Relaxed structures: Pnma LaRhO3(100) on Pm-3m LaAlO3(110)

1 cell of LaRhO3(100) on 2 of LaAlO3(110), with [001] along [1-10]; the film is strained by −3.2% and −4.2% in the plane and +5.1% along its normal. The learned potential PET-MAD placed the film on the substrate, for up to three pairs of terminations. DFT then relaxed up to 6 Å on each side of the interface, with the rest of the substrate held and the rest of the film rigid, and the same atoms of each slab alone.

The interface (14 Al, 30 La, 90 O and 16 Rh atoms), relaxed in r2SCAN+rVV10:
150
Lattice="0 5.3384 0 -7.5497 0 0 0 0 56" pbc="T T F"
O -5.662 4.324 7.047
O -1.887 4.324 7.047
O -7.549 2.528 7.947
O -3.774 2.528 7.947
La -3.774 5.275 8.011
La 0.001 5.275 8.011
Al -5.661 2.824 8.12
Al -1.886 2.824 8.12
O -5.661 1.278 9.255
O -1.886 1.278 9.255
O -5.662 3.895 9.573
O -1.887 3.895 9.573
Al -5.661 0.003 10.73
O -3.775 0.019 10.731
Al -1.887 0.003 10.73
O 0 0.019 10.731
La -3.777 2.647 10.757
La -0.002 2.647 10.757
O -5.662 1.38 12.024
O -1.887 1.38 12.024
O -5.66 4.064 12.139
O -1.885 4.064 12.139
La -3.775 0 13.407
La 0 0 13.407
Al -5.662 2.669 13.407
O -3.775 2.669 13.407
Al -1.887 2.669 13.407
O 0 2.669 13.407
O -5.662 1.335 14.741
O -1.887 1.335 14.741
O -5.662 4.004 14.741
O -1.887 4.004 14.741
Al -5.662 0 16.076
O -3.775 0 16.076
Al -1.887 0 16.076
O 0 0 16.076
La -3.775 2.669 16.076
La 0 2.669 16.076
O -5.662 1.335 17.411
O -1.887 1.335 17.411
O -5.662 4.004 17.411
O -1.887 4.004 17.411
La -3.775 0 18.745
La 0 0 18.745
Al -5.662 2.669 18.745
O -3.775 2.669 18.745
Al -1.887 2.669 18.745
O 0 2.669 18.745
O -5.7 1.352 20.105
O -1.849 1.352 20.105
O -5.613 4.025 20.061
O -1.937 4.025 20.06
O -3.775 0.115 21.428
La -3.775 2.675 21.395
La 0 2.668 21.427
O 0 5.228 21.397
Al -5.678 5.332 21.421
Al -1.871 5.332 21.421
O -5.551 3.955 22.706
O -1.998 3.954 22.705
O -5.784 1.29 22.813
O -1.765 1.29 22.814
La -3.775 0.014 24
O 0 2.871 24.047
O -3.775 2.458 24.069
Al -5.697 2.678 24.083
Al -1.852 2.678 24.083
La 0 5.336 24.183
O -5.394 4.115 25.307
O -2.156 4.116 25.306
O -5.88 1.461 25.574
O -1.669 1.462 25.574
La -3.774 2.708 26.614
O 0 4.766 26.606
Rh -5.683 5.274 26.943
Rh -1.866 5.275 26.942
O -3.775 0.456 27.079
La 0 2.486 27.174
O -5.329 3.637 28.135
O -2.22 3.638 28.134
O -6.039 1.012 28.668
O -1.509 1.012 28.668
O 0.001 3.214 29.543
La -3.774 5.196 29.481
Rh -5.679 2.651 29.89
Rh -1.869 2.651 29.89
O -3.774 2.076 30.104
La -7.549 0.099 30.303
O -5.306 4.318 31.093
O -2.246 4.316 31.093
O -6.009 1.638 31.676
O -1.528 1.635 31.668
La -3.78 2.77 32.451
O 0 4.738 32.637
Rh -5.663 5.309 32.882
Rh -1.891 5.308 32.88
O -3.776 0.541 33.13
La 0 2.507 33.31
O -5.31 3.641 34.093
O -2.245 3.638 34.089
O -6.023 0.973 34.676
O -1.541 0.97 34.678
La -3.772 5.173 35.458
O -0.001 3.207 35.638
Rh -5.663 2.638 35.885
Rh -1.888 2.636 35.887
O -3.775 2.067 36.134
La -0.002 0.098 36.315
O -5.307 4.309 37.099
O -2.238 4.305 37.095
O -6.009 1.638 37.685
O -1.528 1.635 37.678
La -3.78 2.77 38.46
O 0 4.738 38.646
Rh -5.663 5.309 38.891
Rh -1.891 5.308 38.89
O -3.776 0.541 39.14
La 0 2.507 39.319
O -5.31 3.641 40.103
O -2.245 3.638 40.099
O -6.023 0.973 40.686
O -1.541 0.97 40.688
La -3.772 5.173 41.468
O -0.001 3.207 41.648
Rh -5.663 2.638 41.895
Rh -1.888 2.636 41.896
O -3.775 2.067 42.144
La -0.002 0.098 42.324
O -5.307 4.309 43.108
O -2.238 4.305 43.104
O -6.004 1.632 43.69
O -1.544 1.629 43.686
La -3.776 2.728 44.443
O 0 4.736 44.633
Rh -5.66 5.303 44.941
Rh -1.891 5.301 44.941
O -3.775 0.525 45.284
La -0.003 2.466 45.337
O -5.346 3.602 46.005
O -2.21 3.601 46.005
O -6.018 0.97 46.724
O -1.535 0.966 46.727
O -0.003 3.25 47.636
La -3.776 5.227 47.658
Rh -5.589 2.789 47.835
Rh -1.961 2.783 47.839
O -3.777 2.23 48.213
La -0.005 0.087 48.413
O -5.541 4.376 48.973
O -2.015 4.369 48.976

The strained slab of Pnma LaRhO3(100) alone (16 La, 48 O and 16 Rh atoms), relaxed in r2SCAN+rVV10:
80
Lattice="0 5.3384 0 -7.5497 0 0 0 0 38.4" pbc="T T F"
O -5.778 1.782 7.645
O -1.771 1.782 7.645
La -3.775 2.864 8.16
O 0 4.952 8.407
Rh -5.708 0.19 8.776
Rh -1.84 0.191 8.777
O -3.775 0.759 9.048
La 0 2.651 8.965
O -5.285 3.68 9.89
O -2.265 3.681 9.89
O -6.014 0.974 10.573
O -1.536 0.973 10.573
O 0 3.221 11.34
La -3.775 5.174 11.278
Rh -5.657 2.656 11.657
Rh -1.892 2.656 11.657
O -3.774 2.084 11.95
La -7.549 0.08 12.155
O -5.315 4.312 12.911
O -2.236 4.31 12.91
O -1.528 1.649 13.48
O -6.009 1.652 13.487
La -3.78 2.784 14.262
O -0.001 4.752 14.448
Rh -5.663 5.323 14.693
Rh -1.891 5.322 14.691
O -3.777 0.555 14.941
La 0 2.521 15.121
O -5.31 3.655 15.904
O -2.245 3.652 15.901
O -6.023 0.987 16.487
O -1.542 0.984 16.489
La -3.772 5.188 17.27
O -0.002 3.221 17.449
Rh -1.888 2.65 17.698
Rh -5.663 2.652 17.696
O -3.775 2.081 17.945
La -0.002 0.112 18.126
O -5.308 4.323 18.91
O -2.239 4.319 18.906
O -1.528 1.649 19.489
O -6.009 1.652 19.497
La -3.78 2.784 20.271
O -0.001 4.752 20.457
Rh -5.663 5.323 20.702
Rh -1.891 5.322 20.701
O -3.777 0.555 20.951
La 0 2.521 21.13
O -5.31 3.655 21.914
O -2.245 3.652 21.91
O -6.023 0.987 22.497
O -1.542 0.984 22.499
La -3.772 5.188 23.279
O -0.002 3.221 23.459
Rh -1.888 2.65 23.707
Rh -5.663 2.652 23.706
O -3.775 2.081 23.955
La -0.002 0.112 24.135
O -5.308 4.323 24.919
O -2.239 4.319 24.915
O -6.004 1.646 25.501
O -1.544 1.643 25.497
La -3.776 2.742 26.254
O 0 4.75 26.444
Rh -5.66 5.317 26.753
Rh -1.891 5.314 26.753
O -3.775 0.539 27.095
La -0.003 2.48 27.148
O -5.346 3.616 27.816
O -2.21 3.615 27.816
O -6.018 0.984 28.535
O -1.535 0.98 28.538
O -0.003 3.264 29.447
La -3.777 5.241 29.47
Rh -5.59 2.803 29.646
Rh -1.961 2.797 29.65
O -3.777 2.244 30.024
La -0.005 0.101 30.224
O -5.541 4.39 30.784
O -2.015 4.383 30.788

The interface (14 Al, 30 La, 90 O and 16 Rh atoms), relaxed in r2SCAN+rVV10:
150
Lattice="0 5.3384 0 -7.5497 0 0 0 0 56" pbc="T T F"
O -5.662 4.324 7.013
O -1.887 4.324 7.013
O -7.549 2.528 7.914
O -3.774 2.528 7.914
La -3.774 5.275 7.978
La 0.001 5.275 7.978
Al -5.661 2.824 8.087
Al -1.886 2.824 8.087
O -5.661 1.278 9.222
O -1.886 1.278 9.222
O -5.662 3.895 9.539
O -1.887 3.895 9.539
Al -5.661 0.003 10.697
O -3.775 0.019 10.698
Al -1.887 0.003 10.697
O 0 0.019 10.698
La -3.777 2.647 10.723
La -0.002 2.647 10.723
O -5.662 1.38 11.991
O -1.887 1.38 11.991
O -5.66 4.064 12.106
O -1.885 4.064 12.106
La -3.775 0 13.374
La 0 0 13.374
Al -5.662 2.669 13.374
O -3.775 2.669 13.374
Al -1.887 2.669 13.374
O 0 2.669 13.374
O -5.662 1.335 14.708
O -1.887 1.335 14.708
O -5.662 4.004 14.708
O -1.887 4.004 14.708
Al -5.662 0 16.043
O -3.775 0 16.043
Al -1.887 0 16.043
O 0 0 16.043
La -3.775 2.669 16.043
La 0 2.669 16.043
O -5.662 1.335 17.377
O -1.887 1.335 17.377
O -5.662 4.004 17.377
O -1.887 4.004 17.377
La -3.775 0 18.712
La 0 0 18.712
Al -5.662 2.669 18.712
O -3.775 2.669 18.712
Al -1.887 2.669 18.712
O 0 2.669 18.712
O -5.71 4.023 20.027
O -1.839 4.024 20.026
O -5.626 1.35 20.07
O -1.923 1.351 20.07
O 0 0.109 21.393
La -3.775 2.668 21.39
La 0 2.675 21.358
O -3.775 5.231 21.36
Al -5.646 5.332 21.387
Al -1.903 5.331 21.387
O -5.768 3.954 22.67
O -1.781 3.952 22.67
O -5.542 1.289 22.777
O -2.007 1.288 22.778
La 0 0.013 23.964
O 0 2.46 24.029
Al -5.627 2.676 24.048
Al -1.923 2.676 24.048
O -3.774 2.863 24.013
La -3.775 5.333 24.142
O -5.933 4.113 25.27
O -1.617 4.114 25.27
O -5.448 1.458 25.536
O -2.101 1.458 25.537
La 0 2.704 26.576
O -3.774 4.766 26.562
Rh -5.641 5.271 26.907
Rh -1.908 5.271 26.907
O 0 0.45 27.05
La -3.775 2.483 27.131
O -5.994 3.631 28.096
O -1.557 3.63 28.095
O -5.284 1.008 28.631
O -2.264 1.008 28.632
La 0.001 5.192 29.443
O -3.774 3.21 29.502
Rh -5.643 2.648 29.851
Rh -1.905 2.648 29.851
O 0.001 2.075 30.069
La -3.774 0.097 30.265
O -6.018 4.314 31.055
O -1.532 4.316 31.055
O -5.302 1.633 31.631
O -2.234 1.635 31.638
La -0.005 2.768 32.413
O -3.775 4.736 32.599
Rh -5.665 5.306 32.843
Rh -1.888 5.306 32.844
O -0.002 0.538 33.093
La -3.775 2.505 33.272
O -6.019 3.636 34.052
O -1.535 3.639 34.056
O -5.316 0.968 34.641
O -2.248 0.97 34.639
La -7.547 5.171 35.421
O -3.776 3.205 35.601
Rh -5.663 2.633 35.849
Rh -1.888 2.636 35.848
O 0 2.064 36.097
La -3.777 0.095 36.277
O -6.013 4.303 37.057
O -1.532 4.306 37.061
O -5.302 1.633 37.64
O -2.234 1.635 37.648
La -0.005 2.768 38.423
O -3.775 4.736 38.609
Rh -5.665 5.306 38.852
Rh -1.888 5.306 38.854
O -0.002 0.538 39.102
La -3.775 2.505 39.282
O -6.019 3.636 40.061
O -1.535 3.639 40.065
O -5.316 0.968 40.65
O -2.248 0.97 40.648
La -7.547 5.171 41.43
O -3.776 3.205 41.61
Rh -5.663 2.633 41.859
Rh -1.888 2.636 41.857
O 0 2.064 42.106
La -3.777 0.095 42.287
O -6.013 4.303 43.066
O -1.532 4.306 43.071
O -5.311 1.634 43.656
O -2.223 1.64 43.66
La -7.54 2.753 44.436
O -3.776 4.74 44.582
Rh -5.68 5.291 44.861
Rh -1.874 5.315 44.907
O -7.539 0.537 45.285
La -3.758 2.515 45.279
O -1.617 3.602 45.979
O -6.085 3.668 46.103
O -5.08 0.901 46.501
O -2.183 0.931 46.721
Rh -5.823 2.28 47.714
La -7.545 5.145 47.68
Rh -1.892 2.731 47.797
O -3.901 3.006 47.753
O -0.071 2.357 48.236
La -3.736 5.304 48.32
O -5.784 0.719 49.004
O -1.734 4.323 48.968

The strained slab of Pnma LaRhO3(100) alone (16 La, 48 O and 16 Rh atoms), relaxed in r2SCAN+rVV10:
80
Lattice="0 5.3384 0 -7.5497 0 0 0 0 38.4" pbc="T T F"
O -5.545 1.774 7.612
O -2.002 1.774 7.612
La 0.001 2.857 8.127
O -3.774 4.944 8.374
Rh -5.614 0.183 8.744
Rh -1.932 0.182 8.743
La -3.774 2.643 8.932
O -7.549 0.751 9.016
O -6.038 3.673 9.857
O -1.51 3.673 9.858
O -5.31 0.964 10.54
O -2.238 0.966 10.54
La -7.548 5.166 11.246
O -3.773 3.213 11.307
Rh -5.666 2.648 11.624
Rh -1.881 2.648 11.624
O -7.548 2.076 11.917
La -3.773 0.071 12.122
O -6.01 4.302 12.878
O -1.539 4.304 12.878
O -5.301 1.641 13.447
O -2.233 1.643 13.454
La -0.005 2.776 14.229
O -3.774 4.744 14.415
Rh -5.665 5.314 14.659
Rh -1.887 5.314 14.66
O -0.001 0.546 14.909
La -3.774 2.513 15.088
O -6.019 3.644 15.868
O -1.534 3.647 15.872
O -5.315 0.976 16.456
O -2.247 0.978 16.454
La -7.546 5.179 17.237
O -3.775 3.213 17.417
Rh -5.662 2.642 17.665
Rh -1.887 2.644 17.664
O -7.549 2.072 17.913
La -3.776 0.103 18.093
O -6.012 4.311 18.873
O -1.532 4.314 18.877
O -5.301 1.641 19.456
O -2.233 1.643 19.464
La -0.005 2.776 20.239
O -3.774 4.744 20.425
Rh -5.665 5.314 20.668
Rh -1.887 5.314 20.67
O -0.001 0.546 20.918
La -3.774 2.513 21.097
O -6.019 3.644 21.877
O -1.534 3.647 21.881
O -5.315 0.976 22.466
O -2.247 0.978 22.464
La -7.546 5.179 23.246
O -3.775 3.213 23.426
Rh -5.662 2.642 23.674
Rh -1.887 2.644 23.673
O -7.549 2.072 23.922
La -3.776 0.103 24.103
O -6.012 4.311 24.882
O -1.532 4.314 24.887
O -5.31 1.642 25.472
O -2.222 1.648 25.476
La -7.539 2.761 26.252
O -3.775 4.748 26.398
Rh -5.679 5.299 26.677
Rh -1.873 5.323 26.724
O -7.538 0.545 27.101
La -3.757 2.523 27.095
O -1.616 3.61 27.795
O -6.084 3.676 27.919
O -5.08 0.909 28.317
O -2.182 0.939 28.537
Rh -5.822 2.288 29.529
La -7.545 5.153 29.496
Rh -1.891 2.739 29.613
O -3.9 3.014 29.569
O -0.071 2.365 30.052
La -3.735 5.312 30.136
O -5.783 0.727 30.82
O -1.733 4.331 30.784
